Relaxed structures from a DFT study of these cases:
- Zn (P63/mmc)
- pseudomorphic Zn on Pd(111)

They can include metastable forms and reference structures, such as a clean host or a free molecule. Learned potentials proposed many of the starting structures, and made any amorphous part.

Whole layers (Pd8Zn, net moment 2.9 μB), relaxed in r2SCAN+rVV10 with the first 2 atoms held:
9
Lattice="2.7509 0 0 1.3755 2.3824 0 0 0 37.7" pbc="T T F"
Pd 1.375 0.794 2
Pd 2.751 1.588 4.246
Pd 0 0 6.487
Pd 1.376 0.794 8.736
Pd 2.751 1.588 10.985
Pd 1.376 2.382 13.237
Pd 1.376 0.794 15.494
Pd 2.751 1.588 17.783
Zn 1.376 2.382 19.821

Whole layers (Pd8Zn, net moment 2.9 μB), relaxed in r2SCAN+rVV10 with the first 2 atoms held:
9
Lattice="2.7509 0 0 1.3755 2.3824 0 0 0 37.7" pbc="T T F"
Pd 1.375 0.794 2
Pd 2.751 1.588 4.246
Pd 2.751 0 6.487
Pd 1.375 0.795 8.736
Pd 2.75 1.589 10.986
Pd 2.75 0.001 13.238
Pd 1.375 0.795 15.493
Pd 2.75 1.589 17.788
Zn 1.375 0.795 19.828

Whole layers (Pd8Zn), relaxed in PBEsol with the first 2 atoms held:
9
Lattice="2.7403 0 0 1.3701 2.3732 0 0 0 37.5545" pbc="T T F"
Pd 1.37 0.791 1.992
Pd 2.74 1.582 4.23
Pd 0 0 6.46
Pd 1.37 0.791 8.694
Pd 2.74 1.582 10.928
Pd 0 0 13.168
Pd 1.37 0.791 15.412
Pd 2.741 1.582 17.685
Zn 0 0 19.729

Whole layers (Pd8Zn, net moment 0.3 μB), relaxed in rev-vdW-DF2 with the first 2 atoms held:
9
Lattice="2.769 0 0 1.3845 2.3981 0 0 0 37.9481" pbc="T T F"
Pd 1.385 0.799 2.013
Pd 2.769 1.599 4.274
Pd 0 0 6.528
Pd 1.385 0.799 8.785
Pd 2.769 1.599 11.043
Pd 0 0 13.306
Pd 1.385 0.799 15.573
Pd 2.769 1.599 17.871
Zn 0 0 19.937

Whole layers (Pd8Zn, net moment 2.1 μB), relaxed in RPBE with the first 2 atoms held:
9
Lattice="2.8144 0 0 1.4072 2.4373 0 0 0 38.5694" pbc="T T F"
Pd 1.407 0.812 2.046
Pd 2.814 1.625 4.344
Pd 0 0 6.635
Pd 1.408 0.812 8.934
Pd 2.815 1.625 11.233
Pd 1.408 2.437 13.535
Pd 1.408 0.812 15.843
Pd 2.815 1.625 18.183
Zn 1.408 2.437 20.268

Whole layers (Pd8Zn2, net moment 3 μB), relaxed in r2SCAN+rVV10 with the first 2 atoms held:
10
Lattice="2.7509 0 0 1.3755 2.3824 0 0 0 37.7" pbc="T T F"
Pd 1.375 0.794 2
Pd 2.751 1.588 4.246
Pd 4.124 2.382 6.487
Pd 1.37 0.793 8.737
Pd 2.743 1.586 10.987
Pd 4.117 2.38 13.238
Pd 1.365 0.791 15.498
Pd 2.739 1.585 17.79
Zn 4.114 2.379 19.82
Zn 1.363 0.79 22.095

Whole layers (Pd8Zn2, net moment 2.9 μB), relaxed in r2SCAN+rVV10 with the first 2 atoms held:
10
Lattice="2.7509 0 0 1.3755 2.3824 0 0 0 37.7" pbc="T T F"
Pd 1.375 0.794 2
Pd 2.751 1.588 4.246
Pd 1.378 2.382 6.486
Pd 1.38 0.793 8.735
Pd 2.758 1.587 10.984
Pd 1.385 2.381 13.234
Pd 1.387 0.792 15.494
Pd 2.763 1.586 17.782
Zn 1.388 2.38 19.809
Zn 2.764 1.586 22.076

Whole layers (Pd8Zn2), relaxed in PBEsol with the first 2 atoms held:
10
Lattice="2.7403 0 0 1.3701 2.3732 0 0 0 37.5545" pbc="T T F"
Pd 1.37 0.791 1.992
Pd 2.74 1.582 4.23
Pd 0 0 6.46
Pd 1.37 0.791 8.694
Pd 2.74 1.582 10.928
Pd 0 0 13.168
Pd 1.37 0.791 15.415
Pd 2.74 1.582 17.688
Zn 0 0 19.723
Zn 2.74 1.582 21.999

Whole layers (Pd8Zn2, net moment 0.5 μB), relaxed in rev-vdW-DF2 with the first 2 atoms held:
10
Lattice="2.769 0 0 1.3845 2.3981 0 0 0 37.9481" pbc="T T F"
Pd 1.385 0.799 2.013
Pd 2.769 1.599 4.274
Pd 2.769 0 6.528
Pd 1.384 0.799 8.785
Pd 2.768 1.599 11.043
Pd 2.767 0 13.307
Pd 1.383 0.8 15.577
Pd 2.767 1.599 17.875
Zn 2.767 0 19.928
Zn 2.767 1.599 22.272

Whole layers (Pd8Zn2, net moment 2.1 μB), relaxed in RPBE with the first 2 atoms held:
10
Lattice="2.8144 0 0 1.4072 2.4373 0 0 0 38.5694" pbc="T T F"
Pd 1.407 0.812 2.046
Pd 2.814 1.625 4.344
Pd 2.813 0 6.633
Pd 1.405 0.813 8.931
Pd 2.811 1.625 11.229
Pd 2.809 0 13.53
Pd 1.401 0.813 15.839
Pd 2.808 1.625 18.179
Zn 2.808 0.001 20.254
Zn 2.807 1.626 22.66

Whole layers (Pd8Zn3, net moment 3 μB), relaxed in r2SCAN+rVV10 with the first 2 atoms held:
11
Lattice="2.7509 0 0 1.3755 2.3824 0 0 0 37.7" pbc="T T F"
Pd 1.375 0.794 2
Pd 2.751 1.588 4.246
Pd 1.376 2.382 6.487
Pd 1.377 0.794 8.736
Pd 2.753 1.587 10.985
Pd 1.379 2.381 13.235
Pd 1.38 0.793 15.496
Pd 2.756 1.587 17.782
Zn 1.381 2.381 19.807
Zn 2.757 1.587 21.995
Zn 1.382 2.381 24.246

Whole layers (Pd8Zn3, net moment 3 μB), relaxed in r2SCAN+rVV10 with the first 2 atoms held:
11
Lattice="2.7509 0 0 1.3755 2.3824 0 0 0 37.7" pbc="T T F"
Pd 1.375 0.794 2
Pd 2.751 1.588 4.246
Pd 1.377 2.381 6.487
Pd 1.379 0.792 8.737
Pd 2.757 1.585 10.987
Pd 1.383 2.378 13.237
Pd 1.384 0.79 15.498
Pd 2.76 1.583 17.785
Zn 1.384 2.377 19.808
Zn 2.76 1.583 22.003
Zn 1.383 0.789 24.266

Whole layers (Pd8Zn3), relaxed in PBEsol with the first 2 atoms held:
11
Lattice="2.7403 0 0 1.3701 2.3732 0 0 0 37.5545" pbc="T T F"
Pd 1.37 0.791 1.992
Pd 2.74 1.582 4.23
Pd 0 0 6.46
Pd 1.37 0.791 8.694
Pd 2.74 1.582 10.928
Pd 0 0 13.167
Pd 1.37 0.791 15.415
Pd 2.741 1.582 17.687
Zn 0 0 19.72
Zn 2.74 1.582 21.917
Zn 0 0 24.174

Whole layers (Pd8Zn3, net moment 0.5 μB), relaxed in rev-vdW-DF2 with the first 2 atoms held:
11
Lattice="2.769 0 0 1.3845 2.3981 0 0 0 37.9481" pbc="T T F"
Pd 1.385 0.799 2.013
Pd 2.769 1.599 4.274
Pd 0 0 6.528
Pd 1.384 0.799 8.785
Pd 2.769 1.599 11.043
Pd 2.769 0 13.305
Pd 1.384 0.799 15.576
Pd 2.768 1.599 17.873
Zn 2.768 0 19.921
Zn 2.769 1.599 22.171
Zn 2.769 0 24.504

Whole layers (Pd8Zn3, net moment 2.2 μB), relaxed in RPBE with the first 2 atoms held:
11
Lattice="2.8144 0 0 1.4072 2.4373 0 0 0 38.5694" pbc="T T F"
Pd 1.407 0.812 2.046
Pd 2.814 1.625 4.344
Pd 1.41 2.437 6.633
Pd 1.412 0.811 8.931
Pd 2.821 1.623 11.229
Pd 1.415 2.435 13.53
Pd 1.416 0.81 15.84
Pd 2.824 1.623 18.18
Zn 1.416 2.435 20.251
Zn 2.823 1.623 22.56
Zn 1.416 2.435 24.95

Whole layers (Pd8Zn, net moment 2.5 μB), relaxed in r2SCAN+rVV10 with the first 2 atoms held:
9
Lattice="2.7509 0 0 1.3755 2.3824 0 0 0 37.7" pbc="T T F"
Pd 1.375 0.794 2
Pd 2.751 1.588 4.246
Pd 0 0 6.486
Pd 1.375 0.794 8.734
Pd 2.751 1.588 10.983
Pd 0 0 13.247
Pd 1.375 0.794 15.537
Zn 2.751 1.588 17.559
Pd 0 0 19.566

Whole layers (Pd8Zn, net moment 2.5 μB), relaxed in r2SCAN+rVV10 with the first 2 atoms held:
9
Lattice="2.7509 0 0 1.3755 2.3824 0 0 0 37.7" pbc="T T F"
Pd 1.375 0.794 2
Pd 2.751 1.588 4.246
Pd 0 0 6.486
Pd 1.375 0.794 8.734
Pd 2.751 1.588 10.983
Pd 0 0 13.247
Pd 1.375 0.794 15.537
Zn 2.751 1.589 17.559
Pd 1.375 0.794 19.567

Whole layers (Pd8Zn), relaxed in PBEsol with the first 2 atoms held:
9
Lattice="2.7403 0 0 1.3701 2.3732 0 0 0 37.5545" pbc="T T F"
Pd 1.37 0.791 1.992
Pd 2.74 1.582 4.23
Pd 0 0 6.459
Pd 1.37 0.791 8.694
Pd 2.74 1.582 10.931
Pd 0 0 13.183
Pd 1.37 0.791 15.458
Zn 2.74 1.582 17.489
Pd 0 0 19.504

Whole layers (Pd8Zn, net moment 0.6 μB), relaxed in rev-vdW-DF2 with the first 2 atoms held:
9
Lattice="2.769 0 0 1.3845 2.3981 0 0 0 37.9481" pbc="T T F"
Pd 1.385 0.799 2.013
Pd 2.769 1.599 4.274
Pd 0 0 6.527
Pd 1.385 0.799 8.786
Pd 2.769 1.599 11.046
Pd 0 0 13.323
Pd 1.385 0.799 15.623
Zn 2.769 1.599 17.669
Pd 0 0 19.7

Whole layers (Pd8Zn, net moment 1.8 μB), relaxed in RPBE with the first 2 atoms held:
9
Lattice="2.8144 0 0 1.4072 2.4373 0 0 0 38.5694" pbc="T T F"
Pd 1.407 0.812 2.046
Pd 2.814 1.625 4.344
Pd 0 0 6.632
Pd 1.407 0.812 8.93
Pd 2.814 1.625 11.229
Pd 0 0 13.544
Pd 1.407 0.812 15.887
Zn 2.814 1.625 17.961
Pd 0 0 20.017
